Relaxed structures: Im-3m Nb(110) on I-42m Cu2HgSiTe4(001)

15 cells of Nb(110) on 3 of Cu2HgSiTe4(001), with [1-1-5] along [110]; the film is strained by +1.8% and −4.0% in the plane and +2.0% along its normal. The learned potential PET-MAD placed the film on the substrate, for up to three pairs of terminations. DFT then relaxed up to 6 Å on each side of the interface, with the rest of the substrate held and the rest of the film rigid, and the same atoms of each slab alone.

The interface (Cu24Hg12Nb75Si12Te48), relaxed in r2SCAN+rVV10:
171
Lattice="6.1213 6.1213 0 -12.2426 6.1213 0 0 0 46.08" pbc="T T F"
Te -1.153 1.529 6.736
Te -4.926 4.625 6.737
Te 1.196 4.625 6.737
Cu -9.184 6.167 6.708
Cu -3.062 6.167 6.708
Cu 3.059 6.167 6.708
Te -7.275 7.65 6.736
Te -1.153 7.65 6.736
Te -4.926 10.746 6.737
Hg -3.068 3.045 8.234
Hg -9.19 9.167 8.234
Hg -3.068 9.167 8.234
Si -6.123 6.12 8.399
Si -0.001 6.12 8.399
Si 6.12 6.12 8.399
Te -7.555 4.707 9.952
Te -1.434 4.707 9.952
Te 4.687 4.707 9.952
Te -10.816 7.532 9.96
Te -4.695 7.532 9.96
Te 1.426 7.532 9.96
Cu -6.121 3.061 11.305
Cu 0 3.061 11.305
Cu -9.182 6.121 11.305
Cu -3.061 6.121 11.305
Cu 3.061 6.121 11.305
Cu -6.121 9.182 11.305
Te -1.658 1.659 12.656
Te -4.463 4.463 12.656
Te 1.659 4.463 12.656
Te -7.78 7.78 12.656
Te -1.658 7.78 12.656
Te -4.463 10.584 12.656
Hg 0 0 14.254
Si -3.061 3.061 14.254
Si 3.061 3.061 14.254
Hg -6.121 6.121 14.254
Hg 0 6.121 14.254
Si -3.061 9.182 14.254
Te 1.659 1.659 15.851
Te -7.78 4.463 15.851
Te -1.658 4.463 15.851
Te 4.463 4.463 15.851
Te -4.463 7.78 15.851
Te 1.659 7.78 15.851
Cu -6.121 3.061 17.202
Cu 0 3.061 17.202
Cu -9.182 6.121 17.202
Cu -3.061 6.121 17.202
Cu 3.061 6.121 17.202
Cu -6.121 9.182 17.202
Te -1.402 1.402 18.552
Te -4.719 4.719 18.552
Te 1.402 4.719 18.552
Te -7.523 7.523 18.552
Te -1.402 7.523 18.552
Te -4.719 10.84 18.552
Si 0 0 20.15
Hg -3.061 3.061 20.15
Hg 3.061 3.061 20.15
Si -6.121 6.121 20.15
Si 0 6.121 20.15
Hg -3.061 9.182 20.15
Te 1.402 1.402 21.748
Te -7.523 4.719 21.748
Te -1.402 4.719 21.748
Te 4.719 4.719 21.748
Te -4.719 7.523 21.748
Te 1.402 7.523 21.748
Cu -6.121 3.061 23.099
Cu 0 3.061 23.099
Cu -9.182 6.121 23.099
Cu -3.061 6.121 23.099
Cu 3.061 6.121 23.099
Cu -6.121 9.182 23.099
Te 1.763 4.346 24.364
Te -7.542 7.523 24.446
Te -1.715 7.778 24.406
Te -1.428 1.499 24.489
Te -4.531 4.526 24.589
Te -4.62 10.705 24.582
Hg 1.009 7.005 25.351
Si -8.526 9.433 25.629
Si -3.298 2.587 25.755
Si -2.897 9.427 25.956
Hg -5.601 4.976 27.309
Hg -5.867 11.119 27.315
Te -4.697 7.994 27.474
Te -9.111 6.55 27.689
Cu -2.048 2.582 27.814
Te 0.949 3.219 27.806
Cu -8.053 4.229 27.807
Te -2.409 5.107 27.827
Cu -8.209 9.802 27.842
Te 3.07 6.201 27.935
Te -0.61 7.962 27.954
Nb -4.569 6.224 29.811
Nb -5.969 8.714 29.832
Nb -10.398 5.278 29.888
Nb -7.43 5.881 29.909
Nb -8.808 8.231 29.947
Nb -3.022 9.025 29.867
Nb 0.565 1.561 29.998
Nb -6.196 3.518 30.049
Nb -0.649 4.097 30.002
Nb 2.198 4.503 30.02
Nb -7.178 11.112 29.951
Nb -3.428 3.718 30.071
Nb -1.744 6.644 30.094
Nb 1.087 7.024 30.082
Nb -2.211 1.325 30.235
Nb -8.329 4.382 32.299
Nb -9.536 6.77 32.317
Nb -6.694 7.255 32.3
Nb -3.867 7.682 32.281
Nb -7.923 9.641 32.333
Nb -5.076 10.06 32.299
Nb -0.156 0.239 32.386
Nb -4.276 2.338 32.435
Nb -1.391 2.741 32.444
Nb 1.45 3.077 32.355
Nb -5.464 4.848 32.358
Nb -2.651 5.218 32.386
Nb 0.223 5.589 32.396
Nb 3.081 5.951 32.432
Nb -1.002 8.095 32.397
Nb -2.214 1.307 34.734
Nb 0.643 1.715 34.734
Nb -6.295 3.348 34.734
Nb -3.438 3.756 34.734
Nb -0.582 4.164 34.734
Nb 2.275 4.572 34.734
Nb -10.376 5.388 34.734
Nb -7.519 5.796 34.734
Nb -4.663 6.204 34.734
Nb -1.806 6.612 34.734
Nb 1.051 7.02 34.734
Nb -8.743 8.245 34.734
Nb -5.887 8.653 34.734
Nb -3.03 9.061 34.734
Nb -7.111 11.101 34.734
Nb -0.172 0.283 37.117
Nb -4.253 2.324 37.117
Nb -1.396 2.732 37.117
Nb 1.46 3.14 37.117
Nb -8.334 4.364 37.117
Nb -5.477 4.772 37.117
Nb -2.62 5.181 37.117
Nb 0.236 5.588 37.117
Nb 3.093 5.997 37.117
Nb -9.558 6.813 37.117
Nb -6.701 7.221 37.117
Nb -3.845 7.629 37.117
Nb -0.988 8.037 37.117
Nb -7.926 9.669 37.117
Nb -5.069 10.078 37.117
Nb -2.217 1.3 39.379
Nb 0.64 1.708 39.379
Nb -6.298 3.34 39.379
Nb -3.441 3.748 39.379
Nb -0.585 4.156 39.379
Nb 2.272 4.564 39.379
Nb -10.379 5.381 39.379
Nb -7.522 5.789 39.379
Nb -4.665 6.197 39.379
Nb -1.809 6.605 39.379
Nb 1.048 7.013 39.379
Nb -8.746 8.237 39.379
Nb -5.89 8.645 39.379
Nb -3.033 9.053 39.379
Nb -7.114 11.094 39.379

The strained slab of Im-3m Nb(110) alone (Nb75), relaxed in r2SCAN+rVV10:
75
Lattice="6.1213 6.1213 0 -12.2426 6.1213 0 0 0 22.4" pbc="T T F"
Nb -2.213 1.302 6.508
Nb 0.644 1.71 6.508
Nb -6.294 3.342 6.508
Nb -3.437 3.75 6.508
Nb -0.581 4.158 6.508
Nb 2.276 4.566 6.508
Nb -10.375 5.383 6.508
Nb -7.518 5.791 6.508
Nb -4.662 6.199 6.508
Nb -1.805 6.607 6.508
Nb 1.052 7.015 6.508
Nb -8.742 8.239 6.508
Nb -5.886 8.647 6.508
Nb -3.029 9.056 6.508
Nb -7.11 11.096 6.508
Nb -0.172 0.282 8.797
Nb -4.252 2.322 8.797
Nb -1.396 2.73 8.797
Nb 1.461 3.138 8.797
Nb -8.333 4.363 8.797
Nb -5.477 4.771 8.797
Nb -2.62 5.179 8.797
Nb 0.236 5.587 8.797
Nb 3.093 5.995 8.797
Nb -9.558 6.811 8.797
Nb -6.701 7.219 8.797
Nb -3.844 7.627 8.797
Nb -0.988 8.035 8.797
Nb -7.925 9.668 8.797
Nb -5.069 10.076 8.797
Nb -2.212 1.302 11.197
Nb 0.645 1.71 11.197
Nb -6.293 3.343 11.197
Nb -3.436 3.751 11.197
Nb -0.579 4.159 11.197
Nb 2.277 4.567 11.197
Nb -10.374 5.383 11.197
Nb -7.517 5.791 11.197
Nb -4.66 6.199 11.197
Nb -1.804 6.607 11.197
Nb 1.053 7.015 11.197
Nb -8.741 8.24 11.197
Nb -5.885 8.648 11.197
Nb -3.028 9.056 11.197
Nb -7.109 11.096 11.197
Nb -0.17 0.279 13.58
Nb -4.25 2.319 13.58
Nb -1.394 2.727 13.58
Nb 1.463 3.135 13.58
Nb -8.331 4.359 13.58
Nb -5.475 4.768 13.58
Nb -2.618 5.176 13.58
Nb 0.239 5.584 13.58
Nb 3.095 5.992 13.58
Nb -9.556 6.808 13.58
Nb -6.699 7.216 13.58
Nb -3.842 7.624 13.58
Nb -0.986 8.032 13.58
Nb -7.923 9.665 13.58
Nb -5.067 10.073 13.58
Nb -2.215 1.295 15.843
Nb 0.642 1.703 15.843
Nb -6.295 3.335 15.843
Nb -3.439 3.743 15.843
Nb -0.582 4.152 15.843
Nb 2.274 4.56 15.843
Nb -10.376 5.376 15.843
Nb -7.52 5.784 15.843
Nb -4.663 6.192 15.843
Nb -1.806 6.6 15.843
Nb 1.05 7.008 15.843
Nb -8.744 8.232 15.843
Nb -5.887 8.64 15.843
Nb -3.031 9.049 15.843
Nb -7.112 11.089 15.843
